Relaxed structures from a DFT study of CH3CHCH2 adsorbed on Si-terminated MnP-type RhSi(011) (axes b < a < c)

They can include metastable forms and reference structures, such as a clean host or a free molecule. Learned potentials proposed many of the starting structures, and made any amorphous part.

A slab (C3H6Rh48Si48), relaxed in rev-vdW-DF2 with the first 48 atoms held:
105
Lattice="13.2151 0 0 -5.5688 11.9845 0 0 0 25" pbc="T T F"
Si 12.645 1.027 6
Si 5.431 1.414 6
Si 7.949 4.023 6
Si 0.735 4.41 6
Si 3.253 7.019 6
Si 9.255 7.406 6
Si -1.443 10.016 6
Si 4.559 10.403 6
Rh 10.353 0.718 6.726
Rh 1.421 2.201 6.726
Rh 5.657 3.714 6.726
Rh 9.94 5.197 6.726
Rh 0.961 6.71 6.726
Rh 5.244 8.194 6.726
Rh -3.735 9.707 6.726
Rh 0.548 11.19 6.726
Rh 3.475 0.243 6.992
Rh 7.711 1.756 6.992
Rh -1.221 3.239 6.992
Rh 3.015 4.752 6.992
Rh 7.298 6.235 6.992
Rh -1.681 7.748 6.992
Rh 2.602 9.231 6.992
Rh 6.838 10.744 6.992
Si 3.701 2.543 7.718
Si 9.702 2.93 7.718
Si -0.995 5.539 7.718
Si 5.006 5.926 7.718
Si 7.524 8.535 7.718
Si 0.31 8.922 7.718
Si 2.828 11.531 7.718
Si -4.386 11.918 7.718
Si 0.161 2.173 8.795
Si 6.162 2.559 8.795
Si 8.68 5.169 8.795
Si 1.466 5.556 8.795
Si 3.984 8.165 8.795
Si -3.23 8.552 8.795
Si -0.712 11.161 8.795
Si 5.289 11.548 8.795
Rh 6.848 0.35 9.521
Rh 11.084 1.863 9.521
Rh 2.152 3.346 9.521
Rh 6.388 4.859 9.521
Rh -2.544 6.343 9.521
Rh 1.692 7.856 9.521
Rh 5.975 9.339 9.521
Rh -3.004 10.852 9.521
Rh 4.225 1.396 9.722
Rh 8.44 2.919 9.733
Rh -0.472 4.391 9.731
Rh 3.746 5.914 9.733
Rh -0.956 8.913 9.727
Rh 3.35 10.383 9.73
Rh 7.567 11.915 9.718
Rh 8.065 7.421 9.779
Si 9.122 0.707 10.48
Si 1.933 1.082 10.472
Si 4.425 3.702 10.487
Si 10.45 4.072 10.477
Si -0.265 6.7 10.476
Si 5.752 7.078 10.483
Si 8.26 9.728 10.49
Si 1.054 10.071 10.473
Si 5.608 0.465 11.66
Si 11.697 0.771 11.655
Si 0.926 3.453 11.671
Si 7.003 3.78 11.668
Si 9.43 6.412 11.654
Si 2.316 6.779 11.665
Si 4.744 9.444 11.663
Si -2.438 9.809 11.686
Rh 3.31 0.172 12.226
Rh -1.38 3.15 12.249
Rh -1.688 7.559 12.239
Rh 6.86 10.545 12.221
Rh 7.709 1.572 12.265
Rh 3.01 4.567 12.268
Rh 7.121 6.14 12.259
Rh 2.436 9.155 12.252
Rh 0.698 1.15 12.46
Rh 5.009 2.635 12.502
Rh 9.236 4.144 12.502
Rh 0.318 5.632 12.499
Rh 4.536 7.159 12.501
Rh 8.863 8.537 12.545
Rh -0.174 10.151 12.483
Rh 4.139 11.614 12.495
Si 9.941 1.932 13.042
Si -1.973 5.316 13.03
Si 0.538 7.944 13.019
Si 1.826 11.325 13.036
Si 2.7 2.312 13.06
Si 5.234 4.937 13.052
Si 6.532 8.344 13.053
Si -4.176 10.973 13.252
H -2.533 8.719 14.528
C -3.618 8.863 14.622
C -3.935 10.29 15.006
H 9.144 6.765 15.07
C 8.976 7.775 15.472
H 8.316 10.369 15.535
H 7.892 7.917 15.599
H -3.147 10.792 15.589
H 9.434 7.823 16.481

A slab (C3H6Rh48Si48), relaxed in rev-vdW-DF2 with the first 48 atoms held:
105
Lattice="13.2151 0 0 -5.5688 11.9845 0 0 0 25" pbc="T T F"
Si 12.645 1.027 6
Si 5.431 1.414 6
Si 7.949 4.023 6
Si 0.735 4.41 6
Si 3.253 7.019 6
Si 9.255 7.406 6
Si -1.443 10.016 6
Si 4.559 10.403 6
Rh 10.353 0.718 6.726
Rh 1.421 2.201 6.726
Rh 5.657 3.714 6.726
Rh 9.94 5.197 6.726
Rh 0.961 6.71 6.726
Rh 5.244 8.194 6.726
Rh -3.735 9.707 6.726
Rh 0.548 11.19 6.726
Rh 3.475 0.243 6.992
Rh 7.711 1.756 6.992
Rh -1.221 3.239 6.992
Rh 3.015 4.752 6.992
Rh 7.298 6.235 6.992
Rh -1.681 7.748 6.992
Rh 2.602 9.231 6.992
Rh 6.838 10.744 6.992
Si 3.701 2.543 7.718
Si 9.702 2.93 7.718
Si -0.995 5.539 7.718
Si 5.006 5.926 7.718
Si 7.524 8.535 7.718
Si 0.31 8.922 7.718
Si 2.828 11.531 7.718
Si -4.386 11.918 7.718
Si 0.161 2.173 8.795
Si 6.162 2.559 8.795
Si 8.68 5.169 8.795
Si 1.466 5.556 8.795
Si 3.984 8.165 8.795
Si -3.23 8.552 8.795
Si -0.712 11.161 8.795
Si 5.289 11.548 8.795
Rh 6.848 0.35 9.521
Rh 11.084 1.863 9.521
Rh 2.152 3.346 9.521
Rh 6.388 4.859 9.521
Rh -2.544 6.343 9.521
Rh 1.692 7.856 9.521
Rh 5.975 9.339 9.521
Rh -3.004 10.852 9.521
Rh 4.229 1.395 9.729
Rh -0.471 4.39 9.73
Rh 3.747 5.915 9.735
Rh 8.047 7.388 9.735
Rh -0.949 8.915 9.732
Rh 3.351 10.379 9.719
Rh 7.568 11.908 9.733
Rh 8.439 2.912 9.765
Si 9.11 0.701 10.479
Si 1.934 1.084 10.473
Si 4.432 3.698 10.485
Si 10.462 4.079 10.47
Si -0.263 6.7 10.489
Si 5.756 7.073 10.483
Si 8.249 9.696 10.482
Si 1.072 10.074 10.475
Si 7.014 3.811 11.648
Si 5.662 0.408 11.659
Si 11.7 0.79 11.666
Si 0.923 3.461 11.665
Si 9.443 6.463 11.668
Si 2.315 6.782 11.67
Si 4.735 9.449 11.656
Si -2.392 9.772 11.658
Rh 3.327 0.164 12.242
Rh 2.431 9.148 12.238
Rh -1.377 3.154 12.259
Rh 3.024 4.568 12.266
Rh 7.144 6.166 12.275
Rh -1.675 7.565 12.265
Rh 6.832 10.572 12.258
Rh 7.629 1.605 12.352
Rh -0.171 10.133 12.444
Rh 0.722 1.163 12.492
Rh 5.03 2.637 12.507
Rh 9.242 4.157 12.473
Rh 0.329 5.635 12.508
Rh 4.543 7.16 12.501
Rh 8.836 8.638 12.506
Rh 4.105 11.614 12.457
Si 9.933 1.926 13.027
Si 2.722 2.334 13.028
Si 5.241 4.955 13.042
Si -1.98 5.333 13.032
Si 6.533 8.344 13.041
Si -4.145 10.943 13.04
Si 0.556 7.948 13.069
Si 1.834 11.277 13.281
C 6.916 1.508 14.442
H 5.827 1.718 14.495
H 7.445 2.325 14.949
C 7.181 0.101 14.988
H 8.188 0.081 15.447
H -0.433 11.528 15.469
C 0.559 11.548 15.949
H 0.798 10.522 16.27
H 6.054 0.194 16.852

A slab (C3H6Rh48Si48), relaxed in rev-vdW-DF2 with the first 48 atoms held:
105
Lattice="13.2151 0 0 -5.5688 11.9845 0 0 0 25" pbc="T T F"
Si 12.645 1.027 6
Si 5.431 1.414 6
Si 7.949 4.023 6
Si 0.735 4.41 6
Si 3.253 7.019 6
Si 9.255 7.406 6
Si -1.443 10.016 6
Si 4.559 10.403 6
Rh 10.353 0.718 6.726
Rh 1.421 2.201 6.726
Rh 5.657 3.714 6.726
Rh 9.94 5.197 6.726
Rh 0.961 6.71 6.726
Rh 5.244 8.194 6.726
Rh -3.735 9.707 6.726
Rh 0.548 11.19 6.726
Rh 3.475 0.243 6.992
Rh 7.711 1.756 6.992
Rh -1.221 3.239 6.992
Rh 3.015 4.752 6.992
Rh 7.298 6.235 6.992
Rh -1.681 7.748 6.992
Rh 2.602 9.231 6.992
Rh 6.838 10.744 6.992
Si 3.701 2.543 7.718
Si 9.702 2.93 7.718
Si -0.995 5.539 7.718
Si 5.006 5.926 7.718
Si 7.524 8.535 7.718
Si 0.31 8.922 7.718
Si 2.828 11.531 7.718
Si -4.386 11.918 7.718
Si 0.161 2.173 8.795
Si 6.162 2.559 8.795
Si 8.68 5.169 8.795
Si 1.466 5.556 8.795
Si 3.984 8.165 8.795
Si -3.23 8.552 8.795
Si -0.712 11.161 8.795
Si 5.289 11.548 8.795
Rh 6.848 0.35 9.521
Rh 11.084 1.863 9.521
Rh 2.152 3.346 9.521
Rh 6.388 4.859 9.521
Rh -2.544 6.343 9.521
Rh 1.692 7.856 9.521
Rh 5.975 9.339 9.521
Rh -3.004 10.852 9.521
Rh 4.228 1.395 9.738
Rh 8.449 2.926 9.742
Rh -0.484 4.364 9.707
Rh 3.743 5.927 9.727
Rh 8.053 7.386 9.733
Rh -0.954 8.934 9.667
Rh 3.342 10.378 9.741
Rh 7.567 11.912 9.727
Si -0.262 6.72 10.363
Si 9.125 0.708 10.492
Si 1.935 1.069 10.484
Si 4.434 3.711 10.469
Si 10.442 4.095 10.539
Si 5.753 7.078 10.477
Si 8.247 9.697 10.469
Si 1.053 10.048 10.524
Si 0.911 3.393 11.635
Si -2.372 9.805 11.64
Si 5.626 0.438 11.685
Si 11.699 0.816 11.676
Si 7.059 3.799 11.687
Si 9.494 6.423 11.74
Si 4.703 9.46 11.678
Si 2.242 6.833 11.757
Rh -1.687 7.587 12.025
Rh 3.003 4.572 12.223
Rh 6.831 10.571 12.243
Rh 3.322 0.172 12.276
Rh 7.718 1.58 12.274
Rh -1.396 3.181 12.272
Rh 0.303 5.563 12.257
Rh 7.149 6.171 12.255
Rh 2.418 9.139 12.305
Rh 0.72 1.157 12.511
Rh 5.025 2.643 12.482
Rh 4.53 7.157 12.492
Rh 8.844 8.634 12.479
Rh -0.171 10.112 12.528
Rh 4.143 11.644 12.515
Rh 9.276 4.216 12.581
Si 2.725 2.35 13.038
Si 5.241 4.951 13.002
Si 6.531 8.342 13.02
Si -4.149 10.927 13.036
Si 9.946 1.974 13.086
Si 1.829 11.299 13.083
Si -1.836 5.48 13.333
Si 0.314 7.804 13.34
C -1.375 6.159 15.115
C -0.066 7.027 15.085
H -2.78 7.832 15.107
H 0.809 6.411 15.354
H -1.182 5.268 15.739
H 9.742 6.324 15.742
C -2.557 6.935 15.708
H -0.139 7.827 15.843
H -2.327 7.264 16.735

A slab (C3H6Rh48Si48), relaxed in rev-vdW-DF2 with the first 48 atoms held:
105
Lattice="13.2151 0 0 -5.5688 11.9845 0 0 0 25" pbc="T T F"
Si 12.645 1.027 6
Si 5.431 1.414 6
Si 7.949 4.023 6
Si 0.735 4.41 6
Si 3.253 7.019 6
Si 9.255 7.406 6
Si -1.443 10.016 6
Si 4.559 10.403 6
Rh 10.353 0.718 6.726
Rh 1.421 2.201 6.726
Rh 5.657 3.714 6.726
Rh 9.94 5.197 6.726
Rh 0.961 6.71 6.726
Rh 5.244 8.194 6.726
Rh -3.735 9.707 6.726
Rh 0.548 11.19 6.726
Rh 3.475 0.243 6.992
Rh 7.711 1.756 6.992
Rh -1.221 3.239 6.992
Rh 3.015 4.752 6.992
Rh 7.298 6.235 6.992
Rh -1.681 7.748 6.992
Rh 2.602 9.231 6.992
Rh 6.838 10.744 6.992
Si 3.701 2.543 7.718
Si 9.702 2.93 7.718
Si -0.995 5.539 7.718
Si 5.006 5.926 7.718
Si 7.524 8.535 7.718
Si 0.31 8.922 7.718
Si 2.828 11.531 7.718
Si -4.386 11.918 7.718
Si 0.161 2.173 8.795
Si 6.162 2.559 8.795
Si 8.68 5.169 8.795
Si 1.466 5.556 8.795
Si 3.984 8.165 8.795
Si -3.23 8.552 8.795
Si -0.712 11.161 8.795
Si 5.289 11.548 8.795
Rh 6.848 0.35 9.521
Rh 11.084 1.863 9.521
Rh 2.152 3.346 9.521
Rh 6.388 4.859 9.521
Rh -2.544 6.343 9.521
Rh 1.692 7.856 9.521
Rh 5.975 9.339 9.521
Rh -3.004 10.852 9.521
Rh 8.441 2.92 9.733
Rh -0.473 4.391 9.733
Rh 3.744 5.918 9.729
Rh 8.047 7.389 9.731
Rh -0.954 8.918 9.727
Rh 3.349 10.384 9.735
Rh 7.564 11.907 9.719
Rh 4.216 1.389 9.772
Si 9.122 0.71 10.482
Si 1.929 1.061 10.485
Si 4.424 3.718 10.465
Si 10.449 4.077 10.483
Si -0.269 6.706 10.473
Si 5.751 7.079 10.489
Si 8.251 9.71 10.475
Si 1.051 10.072 10.482
Si 5.628 0.472 11.652
Si 11.709 0.788 11.656
Si 0.915 3.456 11.663
Si 7.016 3.799 11.666
Si 9.434 6.445 11.659
Si 2.314 6.792 11.664
Si 4.74 9.453 11.669
Si -2.452 9.813 11.665
Rh -1.69 7.584 12.24
Rh 6.836 10.556 12.237
Rh 7.713 1.587 12.271
Rh -1.375 3.161 12.26
Rh 3.005 4.577 12.255
Rh 7.131 6.164 12.266
Rh 2.435 9.161 12.265
Rh 3.371 0.111 12.398
Rh 8.825 8.611 12.447
Rh 0.722 1.128 12.466
Rh 5.009 2.646 12.464
Rh 9.243 4.165 12.507
Rh 0.314 5.64 12.491
Rh 4.536 7.169 12.508
Rh -0.162 10.164 12.5
Rh 4.144 11.632 12.5
Si 9.945 1.95 13.041
Si 2.692 2.34 13.015
Si 5.235 4.948 13.03
Si -1.981 5.35 13.039
Si 0.533 7.945 13.027
Si 1.849 11.334 13.038
Si 6.537 8.35 13.069
Si -4.2 10.903 13.286
H -1.389 10.526 14.477
C -2.006 11.448 14.519
H 5.233 0.813 14.965
C -3.408 11.052 14.996
C 4.267 0.49 15.385
H 3.647 1.389 15.533
H -3.891 11.895 15.521
H -3.431 10.165 15.649
H 4.456 0.055 16.386

A slab (C3H6Rh48Si48), relaxed in rev-vdW-DF2 with the first 48 atoms held:
105
Lattice="13.2151 0 0 -5.5688 11.9845 0 0 0 25" pbc="T T F"
Si 12.645 1.027 6
Si 5.431 1.414 6
Si 7.949 4.023 6
Si 0.735 4.41 6
Si 3.253 7.019 6
Si 9.255 7.406 6
Si -1.443 10.016 6
Si 4.559 10.403 6
Rh 10.353 0.718 6.726
Rh 1.421 2.201 6.726
Rh 5.657 3.714 6.726
Rh 9.94 5.197 6.726
Rh 0.961 6.71 6.726
Rh 5.244 8.194 6.726
Rh -3.735 9.707 6.726
Rh 0.548 11.19 6.726
Rh 3.475 0.243 6.992
Rh 7.711 1.756 6.992
Rh -1.221 3.239 6.992
Rh 3.015 4.752 6.992
Rh 7.298 6.235 6.992
Rh -1.681 7.748 6.992
Rh 2.602 9.231 6.992
Rh 6.838 10.744 6.992
Si 3.701 2.543 7.718
Si 9.702 2.93 7.718
Si -0.995 5.539 7.718
Si 5.006 5.926 7.718
Si 7.524 8.535 7.718
Si 0.31 8.922 7.718
Si 2.828 11.531 7.718
Si -4.386 11.918 7.718
Si 0.161 2.173 8.795
Si 6.162 2.559 8.795
Si 8.68 5.169 8.795
Si 1.466 5.556 8.795
Si 3.984 8.165 8.795
Si -3.23 8.552 8.795
Si -0.712 11.161 8.795
Si 5.289 11.548 8.795
Rh 6.848 0.35 9.521
Rh 11.084 1.863 9.521
Rh 2.152 3.346 9.521
Rh 6.388 4.859 9.521
Rh -2.544 6.343 9.521
Rh 1.692 7.856 9.521
Rh 5.975 9.339 9.521
Rh -3.004 10.852 9.521
Rh 4.225 1.395 9.723
Rh 8.44 2.92 9.732
Rh -0.472 4.391 9.732
Rh 3.747 5.915 9.734
Rh -0.956 8.912 9.726
Rh 3.35 10.383 9.731
Rh 7.567 11.915 9.717
Rh 8.064 7.419 9.78
Si 9.121 0.707 10.478
Si 1.932 1.082 10.473
Si 4.425 3.702 10.486
Si 10.45 4.07 10.478
Si -0.266 6.7 10.477
Si 5.755 7.076 10.491
Si 8.262 9.729 10.482
Si 1.053 10.071 10.473
Si 5.606 0.464 11.66
Si 11.698 0.771 11.654
Si 0.924 3.45 11.671
Si 7.003 3.784 11.669
Si 9.429 6.404 11.655
Si 2.316 6.777 11.665
Si 4.744 9.439 11.665
Si -2.437 9.807 11.68
Rh 3.308 0.166 12.225
Rh -1.69 7.557 12.238
Rh 6.855 10.542 12.211
Rh 7.708 1.572 12.263
Rh -1.38 3.148 12.251
Rh 3.008 4.565 12.267
Rh 7.122 6.141 12.278
Rh 2.435 9.154 12.251
Rh 0.699 1.146 12.462
Rh 5.008 2.633 12.501
Rh 9.236 4.142 12.505
Rh 0.317 5.631 12.5
Rh 4.535 7.159 12.505
Rh 8.863 8.534 12.515
Rh -0.175 10.151 12.486
Rh 4.138 11.612 12.491
Si 9.94 1.929 13.041
Si -1.974 5.313 13.034
Si 0.537 7.942 13.018
Si 1.826 11.325 13.035
Si 2.699 2.308 13.06
Si 5.231 4.935 13.052
Si 6.534 8.347 13.07
Si -4.184 10.959 13.25
H -2.545 8.634 14.594
C -3.62 8.852 14.565
H 9.022 8.04 15.033
C -3.926 10.259 15.014
H -1.89 10.924 15.385
H 8.285 10.308 15.474
C -2.87 10.925 15.888
H -3.132 11.972 16.102
H -2.76 10.394 16.848
